Relaxed point defects in Ag2CdSnTe3S (Cm)

Each is one defect in a periodic cell, named by the atoms that it adds and removes. Nearby atoms may have rearranged, and its site needn't be the most stable one. Unless it was free, the lattice is the bulk crystal's, which may come from another functional.

One Cd vacancy (Ag12Cd5S6Sn6Te18, charge -2), relaxed in r2SCAN+rVV10:
47
Lattice="4.2886 8.9203 -6.316 4.4285 8.9203 6.3143 8.7171 -8.9203 -0.0017" pbc="T T T"
S 8.639 4.459 -4.767
S 4.31 8.92 -4.716
Sn 11.031 -0.002 -3.399
Cd 10.835 4.47 -3.383
Sn 6.662 4.541 -3.253
Te 6.485 6.913 -1.932
Te 6.52 10.937 -1.915
Te 6.471 -2.249 -1.66
Te 10.897 -2.197 -1.685
Te 2.14 2.205 -1.66
Te 10.899 2.193 -1.684
Te 10.874 6.744 -1.678
Te 15.272 6.653 -1.681
Te 10.882 11.118 -1.692
Te 6.469 2.272 -1.644
Ag 13.207 2.498 -0.116
Ag 4.489 6.407 -0.093
Ag 8.526 6.938 -0.113
Ag 8.56 10.909 -0.082
Ag 8.682 -1.991 -0.019
Ag 8.682 2.008 -0.018
Ag 13.052 6.437 -0.017
Ag 13.036 11.396 0.01
Ag 8.649 -6.978 0.076
Ag 4.306 -2.382 0.109
Ag 4.294 2.366 0.106
Ag 8.67 15.879 0.095
Te 8.887 -4.449 1.304
Te 8.861 4.506 1.261
Te 4.535 8.923 1.253
Te 13.165 8.914 1.298
Te 8.91 13.336 1.281
Te 4.419 -0.007 1.494
S 8.792 0.008 1.505
S 13.1 4.436 1.502
S 4.337 4.475 1.513
S 8.696 8.916 1.497
Sn 6.745 0.005 2.901
Cd 10.957 -0.01 2.919
Cd 6.517 4.459 2.914
Cd 10.855 8.946 2.945
Cd 6.58 13.381 2.915
Sn 2.377 4.37 3.046
Sn 11.094 4.483 2.951
Sn 6.724 8.919 2.979
Te 10.956 2.274 4.622
Te 6.58 6.716 4.657

One Sn vacancy (Ag12Cd6S6Sn5Te18, charge -4), relaxed in r2SCAN+rVV10:
47
Lattice="4.2886 8.9203 -6.316 4.4285 8.9203 6.3143 8.7171 -8.9203 -0.0017" pbc="T T T"
S 12.927 0.013 -4.762
S 8.658 4.429 -4.769
Cd 6.299 8.936 -3.504
Sn 6.659 4.457 -3.326
Cd 10.818 -4.204 -3.25
Cd 10.82 4.189 -3.215
Te 10.904 -1.878 -1.874
Te 10.951 1.849 -1.859
Te 2.134 2.258 -1.768
Te 6.519 -2.239 -1.677
Te 6.523 2.232 -1.674
Te 6.483 6.683 -1.677
Te 10.908 6.656 -1.724
Te 10.913 11.137 -1.68
Te 6.482 11.187 -1.671
Te 15.217 6.675 -1.644
Ag 8.848 -2.023 -0.091
Ag 8.858 1.989 -0.134
Ag 12.84 2.58 -0.078
Ag 4.122 6.418 -0.1
Ag 4.326 -2.5 0.018
Ag 4.282 2.444 -0.033
Ag 8.697 6.918 -0.04
Ag 8.673 10.924 -0.012
Ag 8.742 -6.989 0.058
Ag 12.986 6.665 0.134
Ag 8.691 15.93 0.065
Ag 13.028 11.191 0.151
Te 4.503 8.947 1.207
Te 8.814 -4.447 1.316
Te 4.514 -0.002 1.336
Te 8.861 4.442 1.273
Te 8.861 13.386 1.308
S 8.73 0.002 1.478
S 4.342 4.459 1.498
S 13.085 4.509 1.523
S 8.725 8.912 1.512
Te 13.476 8.921 1.575
Cd 11.025 8.915 2.76
Cd 10.916 0.005 2.908
Cd 6.531 4.454 2.894
Sn 6.701 8.923 2.941
Sn 6.771 -0.02 2.98
Sn 2.338 4.476 2.97
Sn 11.1 4.46 2.979
Te 6.575 6.697 4.622
Te 10.939 2.257 4.676

One Sn vacancy (Ag12Cd6S6Sn5Te18, charge -3, atomic moments summing to 0.7 μB), relaxed in r2SCAN+rVV10:
47
Lattice="4.2886 8.9203 -6.316 4.4285 8.9203 6.3143 8.7171 -8.9203 -0.0017" pbc="T T T"
S 8.662 4.412 -4.764
S 12.931 0.012 -4.733
Cd 6.319 8.94 -3.495
Cd 10.86 4.187 -3.258
Sn 6.663 4.46 -3.321
Te 10.849 -1.855 -1.844
Te 10.903 1.822 -1.84
Te 2.142 2.285 -1.758
Te 6.513 -2.242 -1.693
Te 6.532 2.229 -1.681
Te 10.906 6.63 -1.715
Te 6.478 6.684 -1.677
Te 10.905 11.121 -1.681
Te 6.471 11.192 -1.672
Te 15.227 6.674 -1.64
Ag 8.799 -2.023 -0.057
Ag 8.831 1.981 -0.082
Ag 12.814 2.568 -0.08
Ag 4.11 6.436 -0.101
Ag 4.333 -2.515 0.025
Ag 4.296 2.446 -0.031
Ag 8.691 6.921 -0.045
Ag 8.666 10.938 -0.01
Ag 8.738 -7.02 0.053
Ag 12.995 6.668 0.129
Ag 13.024 11.186 0.145
Ag 8.7 15.96 0.053
Te 4.504 8.951 1.217
Te 8.857 -4.469 1.284
Te 4.508 -0.009 1.321
Te 8.878 4.445 1.269
Te 8.878 13.415 1.29
S 8.712 -0.006 1.515
S 4.351 4.474 1.481
S 13.084 4.505 1.507
S 8.727 8.919 1.5
Te 13.481 8.912 1.574
Cd 11.024 8.914 2.753
Cd 10.919 0.005 2.923
Cd 6.537 4.453 2.893
Sn 6.712 8.947 2.93
Sn 6.738 -0.039 2.986
Sn 11.108 4.447 2.981
Sn 2.365 4.48 2.978
Cd 15.267 4.722 3.012
Te 6.592 6.722 4.609
Te 10.943 2.254 4.684

One interstitial S atom (Ag12Cd6S7Sn6Te18, charge -2), loosely relaxed in r2SCAN+rVV10:
49
Lattice="4.2886 8.9203 -6.316 4.4285 8.9203 6.3143 8.7171 -8.9203 -0.0017" pbc="T T T"
S 8.878 4.477 -4.798
S 4.304 8.828 -4.586
Sn 6.597 4.248 -3.672
Cd 11.053 4.431 -3.508
Sn 10.972 -0.018 -3.238
Cd 6.511 8.64 -3.193
Te 11.101 6.746 -1.806
Te 6.445 11.085 -1.833
Te 2.099 2.17 -1.716
Te 6.46 2.192 -1.676
Te 6.716 6.337 -1.681
Te 6.69 -2.339 -1.62
Te 10.796 -2.213 -1.563
Te 10.922 2.26 -1.64
Te 10.764 11.165 -1.564
Te 15.417 5.968 -0.909
Ag 8.839 16.512 -0.395
Ag 8.561 -7.359 -0.161
Ag 4.43 6.321 -0.195
Ag 8.92 7.114 -0.193
Ag 8.652 2.472 -0.119
Ag 4.279 2.491 -0.019
Ag 13.135 2.458 0.034
Ag 12.996 11.454 0.023
Ag 4.491 -2.422 0.052
Ag 8.438 11.101 0.072
Ag 12.957 6.52 0.204
Ag 8.708 -2.065 0.36
Te 8.866 -4.882 0.996
Te 4.699 8.835 1.126
Te 8.433 13.676 1.055
S 8.492 0.383 1.278
Te 4.429 0.036 1.351
Te 8.78 4.732 1.37
S 8.841 9.018 1.445
Te 13.212 8.991 1.354
S 4.351 4.476 1.511
S 12.878 4.399 1.587
Cd 10.932 0.124 2.471
S 10.011 -2.15 2.659
Sn 6.729 0.137 2.928
Sn 2.274 4.523 2.868
Cd 15.082 4.492 2.948
Sn 6.851 8.939 2.875
Cd 6.431 4.427 2.97
Cd 10.905 8.85 3.034
Sn 10.943 4.349 3.078
Te 10.808 1.989 4.54
Te 6.759 6.757 4.615

One interstitial Cd atom (Ag12Cd7S6Sn6Te18, charge +2), relaxed in r2SCAN+rVV10:
49
Lattice="4.2886 8.9203 -6.316 4.4285 8.9203 6.3143 8.7171 -8.9203 -0.0017" pbc="T T T"
S 12.842 0.009 -4.959
S 8.682 4.479 -4.777
Sn 6.696 4.389 -3.351
Cd 10.869 4.447 -3.417
Cd 6.05 8.909 -3.416
Sn 10.957 -0.009 -3.345
Cd 8.63 8.926 -1.85
Te 10.975 -2.24 -1.717
Te 10.988 2.218 -1.702
Te 15.181 6.641 -1.687
Te 6.457 6.652 -1.687
Te 10.952 6.769 -1.712
Te 10.968 11.085 -1.715
Te 6.466 11.154 -1.657
Te 6.522 -2.236 -1.619
Te 2.205 2.196 -1.64
Te 6.517 2.249 -1.62
Ag 8.654 -6.861 -0.075
Ag 8.775 -2.027 -0.081
Ag 8.771 2.028 -0.099
Ag 8.671 15.82 -0.103
Ag 8.686 6.869 0.042
Ag 4.359 -2.398 0.112
Ag 4.331 2.395 0.089
Ag 13.02 2.463 0.14
Ag 4.301 6.435 0.114
Ag 13.043 6.454 0.073
Ag 8.723 10.967 0.053
Ag 13.073 11.409 0.061
Te 8.898 -4.449 1.27
Te 8.888 4.441 1.291
Te 4.621 8.904 1.298
Te 13.194 8.935 1.289
Te 8.906 13.411 1.27
S 8.991 0.006 1.354
Te 4.596 0.007 1.488
S 4.398 4.423 1.548
S 13.091 4.478 1.566
S 8.77 8.915 1.553
Sn 7.097 0.007 2.845
Cd 11.054 -0.015 2.941
Cd 6.569 4.512 2.938
Cd 6.578 13.324 2.921
Sn 2.389 4.467 2.95
Sn 11.096 4.499 3.009
Sn 6.782 8.911 3.031
Cd 10.94 8.918 2.979
Te 10.897 2.26 4.606
Te 6.661 6.714 4.69

One interstitial Cd atom (Ag12Cd7S6Sn6Te18, charge +1, atomic moments summing to 0.7 μB), relaxed in r2SCAN+rVV10:
49
Lattice="4.2886 8.9203 -6.316 4.4285 8.9203 6.3143 8.7171 -8.9203 -0.0017" pbc="T T T"
S 12.795 0.001 -4.963
S 8.656 4.455 -4.761
Cd 6.094 8.919 -3.515
Cd 10.849 4.506 -3.411
Sn 10.942 0.001 -3.337
Sn 6.684 4.414 -3.308
Cd 8.761 8.91 -1.908
Te 11.005 -2.248 -1.741
Te 2.19 2.209 -1.651
Te 11.008 2.251 -1.734
Te 15.185 6.642 -1.673
Te 6.459 6.693 -1.682
Te 10.941 6.772 -1.71
Te 6.459 11.13 -1.662
Te 10.945 11.069 -1.703
Te 6.515 -2.237 -1.58
Te 6.52 2.26 -1.577
Ag 8.657 -6.857 -0.052
Ag 8.807 -2.043 -0.107
Ag 8.811 2.066 -0.097
Ag 8.668 15.784 -0.066
Ag 8.692 10.932 0.048
Ag 4.327 -2.421 0.133
Ag 4.309 2.406 0.102
Ag 13.025 2.475 0.135
Ag 4.315 6.435 0.12
Ag 13.029 6.46 0.067
Ag 8.681 6.881 0.05
Ag 13.044 11.387 0.058
S 9.233 0.009 1.237
Te 8.892 -4.443 1.278
Te 8.852 4.453 1.325
Te 4.66 8.912 1.293
Te 13.163 8.927 1.314
Te 8.91 13.377 1.291
Te 4.394 0.002 1.473
S 4.372 4.432 1.564
S 13.061 4.484 1.576
S 8.784 8.911 1.579
Sn 7.186 0.007 2.66
Cd 6.563 13.327 2.902
Cd 11.112 -0.012 2.957
Sn 2.369 4.451 2.979
Cd 6.529 4.463 2.98
Sn 11.068 4.503 3.027
Sn 6.795 8.909 3.044
Cd 10.931 8.927 3.026
Te 10.896 2.262 4.626
Te 6.637 6.703 4.685

One interstitial Sn atom (Ag12Cd6S6Sn7Te18, charge +2), loosely relaxed in r2SCAN+rVV10:
49
Lattice="4.2886 8.9203 -6.316 4.4285 8.9203 6.3143 8.7171 -8.9203 -0.0017" pbc="T T T"
S 8.646 4.471 -4.751
S 4.316 8.923 -4.847
Cd 10.836 4.448 -3.382
Cd 6.512 8.899 -3.427
Sn 11.032 0.009 -3.342
Sn 6.66 4.463 -3.297
Te 6.439 -2.235 -1.706
Te 10.92 -2.189 -1.674
Te 2.231 2.201 -1.699
Te 6.499 2.245 -1.677
Te 10.923 2.205 -1.68
Te 15.16 6.598 -1.689
Te 6.444 6.691 -1.684
Te 10.908 6.716 -1.699
Te 6.458 11.122 -1.68
Te 10.945 11.158 -1.729
Ag 8.648 -1.932 -0.155
Ag 8.706 10.832 -0.184
Ag 8.693 2.033 -0.062
Ag 8.664 6.921 -0.122
Ag 8.632 -6.704 0.137
Ag 4.313 -2.486 0.066
Ag 13.033 2.421 0.07
Ag 4.352 2.487 0.054
Ag 12.978 6.436 0.076
Ag 4.313 6.509 0.082
Ag 12.99 11.408 0.088
Ag 8.625 15.61 0.196
Te 8.882 4.486 1.198
Te 13.299 8.92 1.238
Te 8.882 -4.297 1.301
Te 4.509 0.005 1.256
Te 8.875 13.189 1.327
S 8.592 0.016 1.39
Te 4.576 8.927 1.43
S 8.939 8.9 1.364
S 13.089 4.44 1.529
S 4.362 4.48 1.519
Cd 10.594 -0.003 2.847
Cd 6.576 4.438 2.837
Sn 11.062 4.53 2.909
Cd 15.254 4.508 2.923
Sn 7.05 8.922 2.865
Cd 11.031 8.94 2.914
Sn 6.684 0.002 2.966
Sn 2.384 4.378 2.961
Te 10.858 2.326 4.608
Te 6.643 6.707 4.593
Sn 13.061 -0.018 4.668

One interstitial Sn atom (Ag12Cd6S6Sn7Te18, charge +1, atomic moments summing to 0.7 μB), relaxed in r2SCAN+rVV10:
49
Lattice="4.2886 8.9203 -6.316 4.4285 8.9203 6.3143 8.7171 -8.9203 -0.0017" pbc="T T T"
S 4.323 8.919 -4.785
S 8.608 4.475 -4.744
Cd 10.816 4.445 -3.408
Cd 6.495 8.902 -3.366
Sn 11.056 0.009 -3.306
Sn 6.624 4.458 -3.28
Te 10.981 11.181 -1.757
Te 6.428 -2.228 -1.696
Te 10.92 -2.197 -1.659
Te 2.189 2.204 -1.686
Te 6.501 2.227 -1.669
Te 10.93 2.227 -1.676
Te 15.189 6.604 -1.697
Te 10.946 6.705 -1.735
Te 6.427 6.679 -1.639
Te 6.461 11.129 -1.63
Ag 8.7 6.884 -0.167
Ag 8.754 10.908 -0.19
Ag 8.646 -1.96 -0.144
Ag 8.708 2.042 -0.056
Ag 4.326 2.465 0.025
Ag 8.63 -6.76 0.15
Ag 4.283 -2.48 0.058
Ag 13.021 2.421 0.116
Ag 4.291 6.505 0.139
Ag 13.01 6.451 0.059
Ag 13.017 11.411 0.09
Ag 8.662 15.652 0.197
Te 8.859 4.491 1.211
S 9.192 8.901 1.195
Te 8.868 -4.334 1.298
Te 4.456 0.002 1.276
Te 13.355 8.926 1.252
S 8.529 0.011 1.375
Te 8.826 13.226 1.358
S 4.331 4.444 1.53
S 13.053 4.469 1.539
Te 4.431 8.928 1.473
Sn 7.199 8.932 2.699
Cd 10.545 -0.011 2.823
Cd 6.543 4.48 2.847
Sn 11.03 4.521 2.931
Cd 11.081 8.931 2.902
Sn 6.648 0.011 2.964
Sn 2.355 4.375 2.982
Cd 15.201 4.483 2.963
Te 10.872 2.311 4.601
Te 6.619 6.705 4.597
Sn 4.43 8.902 4.567

S in place of one Ag atom (Ag11Cd6S7Sn6Te18, charge +1), loosely relaxed in r2SCAN+rVV10:
48
Lattice="4.2886 8.9203 -6.316 4.4285 8.9203 6.3143 8.7171 -8.9203 -0.0017" pbc="T T T"
S 8.698 4.447 -4.75
S 12.985 0.056 -4.62
Cd 10.924 4.457 -3.373
Sn 6.688 4.486 -3.311
Cd 6.426 8.973 -3.273
Sn 11.038 0.018 -3.204
Te 2.126 2.28 -1.885
Te 10.89 6.725 -1.671
Te 11.096 11.144 -1.672
Te 6.531 -2.228 -1.602
Te 10.777 -2.212 -1.565
Te 10.767 2.241 -1.587
Te 6.279 2.295 -1.637
Te 6.486 6.661 -1.627
Te 15.349 6.766 -1.593
Te 6.634 11.217 -1.554
Ag 13.029 2.514 -0.087
Ag 4.296 -2.51 0.016
Ag 8.489 1.96 -0.03
Ag 4.274 6.399 0.032
Ag 13.086 6.539 -0.033
Ag 8.684 6.933 -0.013
Ag 8.884 10.844 -0.014
Ag 13.278 11.372 0.047
Ag 4.11 2.447 0.134
Ag 8.617 -2.242 0.241
Ag 8.716 15.912 0.244
Te 4.546 8.942 1.189
Te 4.436 -0.026 1.334
Te 8.825 4.45 1.258
Te 8.931 13.339 1.269
Te 8.972 -4.7 1.373
S 13.072 4.506 1.449
Te 13.268 8.941 1.376
S 8.631 -0.05 1.454
S 8.786 8.886 1.543
S 4.332 4.461 1.606
Cd 10.876 -0.238 2.693
Cd 15.276 4.747 2.769
Sn 11.072 4.673 2.852
Sn 6.739 8.788 2.886
Sn 6.694 -0.001 2.976
Cd 6.527 4.495 2.954
Cd 10.953 8.954 2.989
Sn 2.366 4.517 3.109
Te 10.914 2.222 4.298
Te 6.533 6.734 4.705
S 13.074 1.736 5.327

Te in place of one Ag atom (Ag11Cd6S6Sn6Te19, charge +3), loosely relaxed in r2SCAN+rVV10:
48
Lattice="4.2886 8.9203 -6.316 4.4285 8.9203 6.3143 8.7171 -8.9203 -0.0017" pbc="T T T"
S 8.579 4.467 -4.783
S 4.274 8.698 -4.596
Cd 10.732 4.442 -3.413
Sn 6.598 4.456 -3.313
Cd 6.567 8.809 -3.312
Sn 10.947 -0.011 -3.235
Te 2.489 2.343 -1.799
Te 6.387 -2.247 -1.672
Te 6.472 2.199 -1.712
Te 10.812 2.245 -1.672
Te 15.156 6.59 -1.719
Te 10.911 6.677 -1.702
Te 6.523 11.121 -1.692
Te 10.961 11.157 -1.688
Te 10.847 -2.201 -1.572
Te 6.494 6.604 -1.59
Te 8.857 -6.947 -0.189
Ag 8.555 -1.789 -0.113
Ag 13.019 2.519 -0.101
Ag 8.727 10.908 -0.062
Ag 4.22 -2.49 0.038
Ag 8.614 1.907 0.006
Ag 13.017 6.383 0.031
Ag 8.724 6.902 -0.02
Ag 8.597 15.865 -0.042
Ag 4.299 6.531 0.087
Ag 4.465 2.456 0.179
Ag 12.973 11.328 0.168
Te 8.855 -4.382 1.177
Te 8.878 4.416 1.233
Te 8.87 13.383 1.225
Te 4.539 -0.039 1.305
Te 13.254 8.837 1.288
Te 4.518 9.027 1.272
S 8.729 8.917 1.45
S 13.086 4.407 1.531
S 4.418 4.513 1.529
S 8.753 -0.014 1.578
Cd 15.28 4.7 2.811
Cd 10.964 -0.093 2.912
Cd 6.603 4.508 2.934
Sn 11.074 4.563 2.905
Sn 6.756 8.875 2.893
Cd 10.896 8.888 2.865
Sn 6.74 -0.008 3.008
Sn 2.464 4.379 2.979
Te 10.809 2.302 4.65
Te 6.531 6.773 4.654

Te in place of one Ag atom (Ag11Cd6S6Sn6Te19, charge +1), loosely relaxed in r2SCAN+rVV10:
48
Lattice="4.2886 8.9203 -6.316 4.4285 8.9203 6.3143 8.7171 -8.9203 -0.0017" pbc="T T T"
S 8.691 4.47 -4.752
S 4.331 8.776 -4.546
Cd 10.939 4.476 -3.419
Sn 6.695 4.526 -3.295
Sn 11.023 0.011 -3.203
Cd 6.529 9.055 -3.237
Te 2.181 2.262 -1.816
Te 10.911 6.716 -1.686
Te 10.962 11.14 -1.678
Te 6.536 -2.187 -1.632
Te 10.775 -2.2 -1.553
Te 6.362 2.329 -1.624
Te 10.785 2.26 -1.625
Te 6.471 6.714 -1.634
Te 15.362 6.843 -1.62
Te 6.607 11.297 -1.547
Ag 13.005 2.536 -0.074
Ag 13.114 6.518 -0.061
Ag 8.688 6.928 -0.057
Ag 4.336 -2.491 0.032
Ag 8.552 1.923 -0.008
Ag 4.275 6.425 0.037
Ag 8.804 10.809 0.023
Ag 13.118 11.382 0.082
Ag 8.591 -2.307 0.214
Ag 4.198 2.486 0.154
Ag 8.758 15.777 0.169
Te 8.831 4.455 1.2
Te 4.574 8.97 1.184
Te 4.467 -0.01 1.322
Te 13.279 8.937 1.348
Te 8.916 13.281 1.318
Te 9.018 -4.726 1.381
S 8.619 -0.112 1.421
S 13.094 4.518 1.458
S 8.8 8.848 1.542
S 4.356 4.5 1.61
Cd 10.88 -0.164 2.647
Sn 11.068 4.724 2.819
Cd 15.268 4.707 2.828
Cd 6.562 4.493 2.934
Sn 6.76 8.822 2.896
Sn 6.71 -0.001 2.975
Cd 10.965 9.005 2.981
Sn 2.39 4.589 3.111
Te 10.623 2.307 4.186
Te 6.598 6.724 4.681
Te 12.886 1.451 5.538

Te in place of one Ag atom (Ag11Cd6S6Sn6Te19, charge +2, atomic moments summing to 0.6 μB), loosely relaxed in r2SCAN+rVV10:
48
Lattice="4.2886 8.9203 -6.316 4.4285 8.9203 6.3143 8.7171 -8.9203 -0.0017" pbc="T T T"
S 8.657 4.476 -4.759
S 4.268 8.753 -4.501
Cd 10.851 4.45 -3.393
Sn 6.659 4.486 -3.313
Sn 10.944 0.021 -3.169
Cd 6.537 8.91 -3.243
Te 2.376 2.332 -1.908
Te 6.408 2.263 -1.678
Te 10.909 6.711 -1.692
Te 15.244 6.681 -1.677
Te 10.999 11.159 -1.672
Te 6.454 -2.233 -1.649
Te 10.793 -2.219 -1.566
Te 10.785 2.27 -1.599
Te 6.474 6.633 -1.598
Te 6.574 11.194 -1.599
Te 8.775 -7.377 -0.566
Ag 13.022 2.508 -0.072
Ag 8.706 6.916 -0.054
Ag 4.273 -2.49 0.033
Ag 8.548 1.973 0.024
Ag 13.058 6.474 -0.008
Ag 8.798 10.892 -0.015
Ag 8.667 15.925 0.038
Ag 8.565 -2.068 0.082
Ag 4.302 2.444 0.146
Ag 4.264 6.455 0.058
Ag 13.087 11.363 0.139
Te 4.536 8.972 1.223
Te 8.931 13.395 1.224
Te 8.902 -4.539 1.285
Te 4.481 -0.028 1.327
Te 8.845 4.463 1.261
Te 13.259 8.894 1.338
S 8.672 -0.026 1.493
S 13.08 4.468 1.477
S 8.781 8.891 1.469
S 4.368 4.478 1.562
Cd 15.292 4.764 2.741
Cd 10.897 -0.146 2.769
Cd 6.547 4.502 2.948
Sn 11.082 4.617 2.878
Sn 6.774 8.847 2.856
Cd 10.92 8.934 2.931
Sn 6.717 0.01 2.994
Sn 2.397 4.441 3.024
Te 10.792 2.26 4.456
Te 6.565 6.773 4.664

Te in place of one Cd atom (Ag12Cd5S6Sn6Te19, charge +2), relaxed in r2SCAN+rVV10:
48
Lattice="4.2886 8.9203 -6.316 4.4285 8.9203 6.3143 8.7171 -8.9203 -0.0017" pbc="T T T"
S 12.728 -0.034 -4.902
S 8.662 4.466 -4.829
Sn 6.657 4.437 -3.436
Cd 10.85 4.444 -3.435
Te 6.4 8.987 -3.441
Sn 10.827 -0.018 -3.332
Te 10.893 -2.242 -1.702
Te 2.149 2.206 -1.657
Te 10.879 2.216 -1.707
Te 15.116 6.611 -1.676
Te 10.86 6.7 -1.735
Te 6.649 6.765 -1.674
Te 10.842 11.136 -1.732
Te 6.578 -2.247 -1.63
Te 6.528 2.363 -1.608
Te 6.629 11.18 -1.588
Ag 8.629 -6.984 -0.076
Ag 4.315 -2.519 -0.077
Ag 8.575 15.852 -0.072
Ag 8.733 1.997 0.03
Ag 4.297 2.439 0.037
Ag 13.021 2.414 -0.004
Ag 4.363 6.49 -0.049
Ag 12.983 11.415 -0.029
Ag 8.759 -2.042 0.053
Ag 12.931 6.444 0.064
Ag 8.805 6.967 0.096
Ag 8.799 10.875 0.123
Te 8.88 -4.542 1.242
Te 4.72 -0.043 1.184
Te 13.104 8.941 1.243
Te 8.854 4.478 1.281
Te 4.553 8.906 1.296
Te 8.828 13.407 1.253
S 8.818 -0.009 1.487
S 13.057 4.419 1.497
S 4.385 4.485 1.462
S 8.749 8.915 1.618
Cd 10.959 -0.016 2.931
Cd 15.218 4.425 2.911
Sn 2.383 4.497 2.886
Cd 6.538 4.49 2.911
Sn 6.862 -0.002 2.971
Sn 11.081 4.484 2.977
Sn 6.728 8.914 3.023
Cd 10.921 8.966 3.029
Te 10.884 2.262 4.613
Te 6.539 6.705 4.662

Te in place of one Cd atom (Ag12Cd5S6Sn6Te19, charge +1, atomic moments summing to 0.6 μB), relaxed in r2SCAN+rVV10:
48
Lattice="4.2886 8.9203 -6.316 4.4285 8.9203 6.3143 8.7171 -8.9203 -0.0017" pbc="T T T"
S 12.633 -0.093 -5.01
S 8.683 4.428 -4.84
Sn 10.768 -0.029 -3.364
Sn 6.701 4.427 -3.4
Cd 10.848 4.443 -3.431
Te 5.839 9.007 -3.207
Te 10.895 6.706 -1.752
Te 10.881 11.12 -1.763
Te 10.905 -2.233 -1.709
Te 2.19 2.187 -1.661
Te 10.928 2.193 -1.725
Te 6.662 6.66 -1.657
Te 15.134 6.702 -1.726
Te 6.548 -2.234 -1.599
Te 6.503 2.331 -1.603
Te 6.675 11.338 -1.525
Ag 8.671 -6.941 -0.062
Ag 4.393 6.459 -0.067
Ag 13.02 11.396 -0.069
Ag 8.62 15.722 -0.135
Ag 4.33 -2.459 0.034
Ag 8.762 -2.032 0.032
Ag 8.741 1.994 -0.042
Ag 13.068 2.489 0
Ag 12.978 6.436 0.03
Ag 4.31 2.412 0.099
Ag 8.831 6.946 0.062
Ag 8.863 10.845 0.102
Te 4.578 8.921 1.236
Te 13.04 8.937 1.242
Te 8.9 -4.518 1.27
Te 4.604 -0.026 1.303
Te 8.877 4.461 1.268
Te 8.872 13.358 1.29
S 8.836 0.007 1.462
S 4.379 4.497 1.477
S 13.066 4.459 1.533
S 8.747 8.891 1.603
Sn 6.843 -0.008 2.904
Cd 10.989 0.036 2.866
Cd 15.245 4.418 2.923
Sn 2.399 4.521 2.931
Cd 6.546 4.479 2.893
Sn 11.076 4.519 2.99
Sn 6.722 8.903 3.002
Cd 10.878 8.958 3.047
Te 10.932 2.275 4.592
Te 6.608 6.694 4.646

Ag in place of one S atom (Ag13Cd6S5Sn6Te18, charge +1), loosely relaxed in r2SCAN+rVV10:
48
Lattice="4.2886 8.9203 -6.316 4.4285 8.9203 6.3143 8.7171 -8.9203 -0.0017" pbc="T T T"
S 8.692 4.452 -4.778
Ag 4.677 7.188 -3.816
Sn 11.293 -0.051 -3.544
Sn 6.734 4.36 -3.331
Cd 10.821 4.36 -3.276
Cd 6.998 8.992 -3.061
Te 6.477 -2.247 -1.706
Te 10.652 -2.136 -1.67
Te 10.781 2.05 -1.731
Te 2.351 2.184 -1.698
Te 6.501 2.201 -1.653
Te 6.441 6.589 -1.651
Te 10.83 6.699 -1.666
Te 15.081 6.702 -1.702
Te 10.86 11.181 -1.669
Te 6.397 11.262 -1.621
Ag 8.691 -6.293 -0.609
Ag 8.688 15.511 -0.364
Ag 8.628 10.923 -0.072
Ag 8.658 1.95 0.026
Ag 12.826 2.485 -0.008
Ag 4.104 6.47 -0.049
Ag 8.684 7.038 0.03
Ag 4.359 -2.494 0.063
Ag 8.53 -1.976 0.112
Ag 4.403 2.499 0.141
Ag 12.944 6.467 0.092
Ag 12.97 11.346 0.101
Te 8.831 4.497 1.17
Te 4.524 8.926 1.19
Te 4.635 -0.006 1.286
Te 13.282 8.907 1.315
Te 8.806 -4.448 1.354
Te 8.834 13.421 1.378
S 13.03 4.435 1.519
S 4.362 4.53 1.531
S 8.731 9.014 1.522
S 8.743 0.018 1.568
Cd 10.987 0.004 2.878
Cd 6.572 4.47 2.883
Sn 11.005 4.497 2.916
Sn 6.705 8.932 2.913
Cd 10.956 8.906 2.886
Sn 6.806 0.009 3.05
Sn 2.367 4.494 2.958
Cd 15.128 4.502 3.027
Te 10.754 2.272 4.549
Te 6.709 6.735 4.594

Ag in place of one S atom (Ag13Cd6S5Sn6Te18, charge -1), loosely relaxed in r2SCAN+rVV10:
48
Lattice="4.2886 8.9203 -6.316 4.4285 8.9203 6.3143 8.7171 -8.9203 -0.0017" pbc="T T T"
S 8.644 4.43 -4.723
Cd 5.808 9.76 -4.642
Ag 4.845 7.325 -4.005
Sn 11.231 -0.15 -3.441
Cd 10.76 4.33 -3.201
Sn 6.689 4.414 -3.218
Te 2.372 2.233 -1.769
Te 6.517 6.74 -1.769
Te 6.463 11.052 -1.839
Te 15.147 6.715 -1.659
Te 6.472 -2.266 -1.623
Te 10.807 2.023 -1.648
Te 6.501 2.18 -1.589
Te 10.904 6.684 -1.645
Te 10.943 11.166 -1.617
Te 10.722 -2.222 -1.54
Ag 8.826 -6.715 -0.261
Ag 8.786 15.743 -0.342
Ag 8.619 10.933 -0.154
Ag 13.041 2.535 -0.135
Ag 4.332 6.373 -0.098
Ag 8.706 7.051 -0.022
Ag 8.683 1.99 0.109
Ag 12.989 6.439 0.131
Ag 13.061 11.312 0.147
Ag 4.389 -2.385 0.23
Ag 8.568 -2.046 0.175
Ag 4.396 2.33 0.226
Te 4.523 8.915 1.183
Te 8.844 4.521 1.259
Te 8.871 13.483 1.34
Te 8.783 -4.533 1.423
Te 13.206 8.87 1.386
S 8.718 9.039 1.493
Te 4.371 -0.032 1.615
S 8.778 -0.009 1.564
S 13.046 4.388 1.551
S 4.325 4.474 1.552
Cd 10.987 0.014 2.881
Cd 6.52 4.429 2.926
Sn 6.703 8.936 2.901
Cd 10.881 8.889 2.944
Sn 6.759 0.006 3.017
Sn 11.042 4.465 2.992
Cd 15.186 4.57 2.987
Sn 2.362 4.456 3.053
Te 6.796 6.738 4.574
Te 10.917 2.234 4.658
